Relaxed crystal structures

Cd2Sn2Sb3As (C2), relaxed in HSE06+D3:
{"group": "C2", "cell": {"a": 13.951, "b": 6.372, "c": 6.333, "beta": 116.44}, "sites": [["Cd", "4c", 0.1185, 0, 0.8547], ["Sn", "4c", 0.1221, 0.5234, 0.3815], ["Sb", "2a", 0, 0.2657, 0], ["Sb", "4c", 0.2498, 0.2654, 0.7542], ["As", "2b", 0, 0.7567, 0.5]]}

BaCdZnAs2 (P4/nmm), relaxed in HSE06+D3:
{"group": "P4/nmm", "origin": 2, "cell": {"a": 4.168, "c": 13.435}, "sites": [["Zn", "2a", 0.75, 0.25, 0], ["Cd", "2b", 0.75, 0.25, 0.5], ["As", "2c", 0.25, 0.25, 0.1107], ["As", "2c", 0.25, 0.25, 0.3682], ["Ba", "2c", 0.25, 0.25, 0.7577]]}

BaMgCdAs2 (P4/nmm), relaxed in HSE06+D3:
{"group": "P4/nmm", "origin": 2, "cell": {"a": 4.262, "c": 13.481}, "sites": [["Mg", "2a", 0.75, 0.25, 0], ["Cd", "2b", 0.75, 0.25, 0.5], ["As", "2c", 0.25, 0.25, 0.1145], ["As", "2c", 0.25, 0.25, 0.371], ["Ba", "2c", 0.25, 0.25, 0.7513]]}

BaMgCdAs2 (Cmme), relaxed in HSE06+D3:
{"group": "Cmme", "cell": {"a": 6.008, "b": 13.644, "c": 5.976}, "sites": [["Mg", "4a", 0.25, 0, 0], ["Cd", "4b", 0.25, 0, 0.5], ["As", "8m", 0, 0.1214, 0.2378], ["Ba", "4g", 0, 0.25, 0.7377]]}

Ba2Mg3CdAs4 (P-4m2), relaxed in HSE06+D3:
{"group": "P-4m2", "cell": {"a": 4.243, "c": 13.506}, "sites": [["Mg", "1a", 0, 0, 0], ["Mg", "1b", 0.5, 0.5, 0], ["Mg", "1c", 0.5, 0.5, 0.5], ["Cd", "1d", 0, 0, 0.5], ["As", "2g", 0, 0.5, 0.1151], ["As", "2g", 0, 0.5, 0.3771], ["Ba", "2g", 0, 0.5, 0.7511]]}

Ba2Mg3CdAs4 (C222), relaxed in HSE06+D3:
{"group": "C222", "cell": {"a": 5.992, "b": 13.553, "c": 5.993}, "sites": [["Cd", "2a", 0, 0, 0], ["Mg", "2b", 0, 0.5, 0], ["Mg", "2c", 0.5, 0, 0.5], ["Mg", "2d", 0, 0, 0.5], ["As", "8l", 0.2554, 0.1189, 0.2561], ["Ba", "4k", 0.25, 0.25, 0.7562]]}

Ba3Mg4Cd2As6 (I4/mmm), relaxed in HSE06+D3:
{"group": "I4/mmm", "cell": {"a": 4.256, "c": 40.337}, "sites": [["Ba", "2a", 0, 0, 0], ["Ba", "4e", 0, 0, 0.3341], ["Mg", "8g", 0, 0.5, 0.0827], ["Cd", "4d", 0, 0.5, 0.25], ["As", "4e", 0, 0, 0.4557], ["As", "4e", 0, 0, 0.1211], ["As", "4e", 0, 0, 0.2068]]}

BaCd2As2 (I4/mmm), relaxed in HSE06+D3:
{"group": "I4/mmm", "cell": {"a": 4.27, "c": 13.637}, "sites": [["Ba", "2a", 0, 0, 0], ["Cd", "4d", 0, 0.5, 0.25], ["As", "4e", 0, 0, 0.3772]]}

Ba2MgCd3As4 (P-4m2), relaxed in HSE06+D3:
{"group": "P-4m2", "cell": {"a": 4.258, "c": 13.622}, "sites": [["Cd", "1a", 0, 0, 0], ["Cd", "1b", 0.5, 0.5, 0], ["Mg", "1c", 0.5, 0.5, 0.5], ["Cd", "1d", 0, 0, 0.5], ["As", "2g", 0, 0.5, 0.1277], ["As", "2g", 0, 0.5, 0.3792], ["Ba", "2g", 0, 0.5, 0.7498]]}

Ba3Mg2Cd4As6 (I4/mmm), relaxed in HSE06+D3:
{"group": "I4/mmm", "cell": {"a": 4.267, "c": 40.52}, "sites": [["Ba", "2a", 0, 0, 0], ["Ba", "4e", 0, 0, 0.3324], ["Cd", "8g", 0, 0.5, 0.0841], ["Mg", "4d", 0, 0.5, 0.25], ["As", "4e", 0, 0, 0.4587], ["As", "4e", 0, 0, 0.127], ["As", "4e", 0, 0, 0.2121]]}

Ba3MgCd5As6 (I-4m2), relaxed in HSE06+D3:
{"group": "I-4m2", "cell": {"a": 4.263, "c": 40.833}, "sites": [["Ba", "2a", 0, 0, 0], ["Ba", "4e", 0, 0, 0.3332], ["Cd", "4f", 0, 0.5, 0.0836], ["Cd", "4f", 0, 0.5, 0.9164], ["Mg", "2c", 0, 0.5, 0.25], ["Cd", "2d", 0, 0.5, 0.75], ["As", "4e", 0, 0, 0.459], ["As", "4e", 0, 0, 0.1262], ["As", "4e", 0, 0, 0.2097]]}

Ba3MgCd5As6 (I-4m2), relaxed in HSEsol:
{"group": "I-4m2", "cell": {"a": 4.299, "c": 41.315}, "sites": [["Ba", "2a", 0, 0, 0], ["Ba", "4e", 0, 0, 0.3333], ["Cd", "4f", 0, 0.5, 0.0836], ["Cd", "4f", 0, 0.5, 0.9165], ["Mg", "2c", 0, 0.5, 0.25], ["Cd", "2d", 0, 0.5, 0.75], ["As", "4e", 0, 0, 0.4582], ["As", "4e", 0, 0, 0.1254], ["As", "4e", 0, 0, 0.2102]]}

Ba3MgCd5As6 (P31m), relaxed in HSE06+D3:
{"group": "P31m", "cell": {"a": 7.706, "c": 7.575}, "sites": [["Ba", "3c", 0.3351, 0, 0], ["Mg", "1a", 0, 0, 0.3821], ["Cd", "2b", "1/3", "2/3", 0.3693], ["Cd", "3c", 0.6661, 0, 0.6286], ["As", "1a", 0, 0, 0.7367], ["As", "2b", "1/3", "2/3", 0.7395], ["As", "3c", 0.6736, 0, 0.2641]]}

Ba3MgCd5As6 (Pnma), relaxed in HSE06+D3:
{"group": "Pnma", "cell": {"a": 10.433, "b": 13.068, "c": 11.264}, "sites": [["Ba", "4c", 0.2486, 0.25, 0.3187], ["Ba", "8d", 0.2478, 0.5825, 0.3158], ["Cd", "4c", 0.0538, 0.25, 0.6084], ["Cd", "8d", 0.0592, 0.5841, 0.611], ["Mg", "4c", 0.0897, 0.25, 0.047], ["Cd", "8d", 0.0885, 0.5827, 0.0483], ["As", "4c", 0.4846, 0.25, 0.6675], ["As", "8d", 0.4741, 0.5879, 0.6702], ["As", "4c", 0.3329, 0.25, 0.0253], ["As", "8d", 0.3378, 0.5832, 0.0255]]}
